Relaxed crystal structures

ScGa24Al7N32 (P1), relaxed in r2SCANh:
{"group": "P1", "cell": {"a": 9.828, "b": 9.828, "c": 9.835, "alpha": 80.26, "beta": 67.91, "gamma": 117.01}, "sites": [["Ga", "1a", 0.5, 0.75, 0.75], ["Ga", "1a", 0.1613, 0.3754, 0.9612], ["Ga", "1a", 0.4994, 0.5007, 0.0015], ["Ga", "1a", -0.0064, -0.0018, 0.0036], ["Ga", "1a", 0.6642, 0.6238, 0.209], ["Ga", "1a", 0.9983, 0.7486, 0.2497], ["Ga", "1a", 0.4999, 0.2509, 0.2489], ["Ga", "1a", 0.1663, 0.8741, 0.4572], ["Ga", "1a", 0.4985, 0.9985, 0.4999], ["Ga", "1a", -0.0006, 0.5003, 0.4997], ["Ga", "1a", 0.6685, 0.1223, 0.7072], ["Ga", "1a", 0.9984, 0.2481, 0.7503], ["Ga", "1a", 0.2495, 0.1259, 0.6203], ["Ga", "1a", 0.917, 0.7509, 0.833], ["Ga", "1a", 0.2475, 0.8681, 0.8754], ["Ga", "1a", 0.7535, 0.3777, 0.8748], ["Ga", "1a", 0.4156, 0.9964, 0.0856], ["Ga", "1a", 0.7475, 0.1233, 0.1256], ["Ga", "1a", 0.2493, 0.6254, 0.1258], ["Ga", "1a", 0.9142, 0.2489, 0.3338], ["Ga", "1a", 0.2474, 0.3734, 0.3753], ["Ga", "1a", 0.7492, 0.8756, 0.3758], ["Ga", "1a", 0.4159, 0.5022, 0.5796], ["Ga", "1a", 0.7516, 0.6264, 0.6234], ["Sc", "1a", 0.4095, 0.2438, 0.8334], ["Al", "1a", 0.9151, 0.4997, 0.0825], ["Al", "1a", 0.4149, 0.749, 0.3335], ["Al", "1a", 0.9146, 0.9981, 0.5846], ["Al", "1a", 0.1661, 0.6238, 0.7069], ["Al", "1a", 0.664, 0.8735, 0.959], ["Al", "1a", 0.1601, 0.1225, 0.2138], ["Al", "1a", 0.6678, 0.3762, 0.4523], ["N", "1a", 0.1721, 0.1841, 0.0164], ["N", "1a", 0.3543, 0.564, 0.9588], ["N", "1a", 0.1869, 0.4407, 0.7495], ["N", "1a", 0.6118, 0.4451, 0.8335], ["N", "1a", 0.6939, 0.4404, 0.2465], ["N", "1a", 0.8523, 0.8118, 0.2104], ["N", "1a", 0.6888, 0.6934, 0.9995], ["N", "1a", 0.0992, 0.6824, 0.0847], ["N", "1a", 0.1922, 0.6885, 0.5003], ["N", "1a", 0.3553, 0.063, 0.4563], ["N", "1a", 0.1867, 0.9417, 0.2486], ["N", "1a", 0.6005, 0.9341, 0.3334], ["N", "1a", 0.6933, 0.9366, 0.7512], ["N", "1a", 0.8551, 0.314, 0.7081], ["N", "1a", 0.6862, 0.1914, 0.4997], ["N", "1a", 0.0991, 0.184, 0.5833], ["N", "1a", 0.9463, 0.5667, 0.8745], ["N", "1a", 0.109, 0.9434, 0.8332], ["N", "1a", 0.9401, 0.8184, 0.6232], ["N", "1a", 0.3513, 0.8079, 0.7067], ["N", "1a", 0.4419, 0.8119, 0.1278], ["N", "1a", 0.6046, 0.1891, 0.0826], ["N", "1a", 0.4392, 0.0503, 0.8774], ["N", "1a", 0.8483, 0.059, 0.9585], ["N", "1a", 0.9388, 0.0625, 0.3802], ["N", "1a", 0.1036, 0.4382, 0.3334], ["N", "1a", 0.9334, 0.3165, 0.126], ["N", "1a", 0.3497, 0.309, 0.2089], ["N", "1a", 0.4456, 0.3204, 0.6067], ["N", "1a", 0.6046, 0.6883, 0.5835], ["N", "1a", 0.4359, 0.5674, 0.3724], ["N", "1a", 0.8507, 0.5592, 0.4578]]}
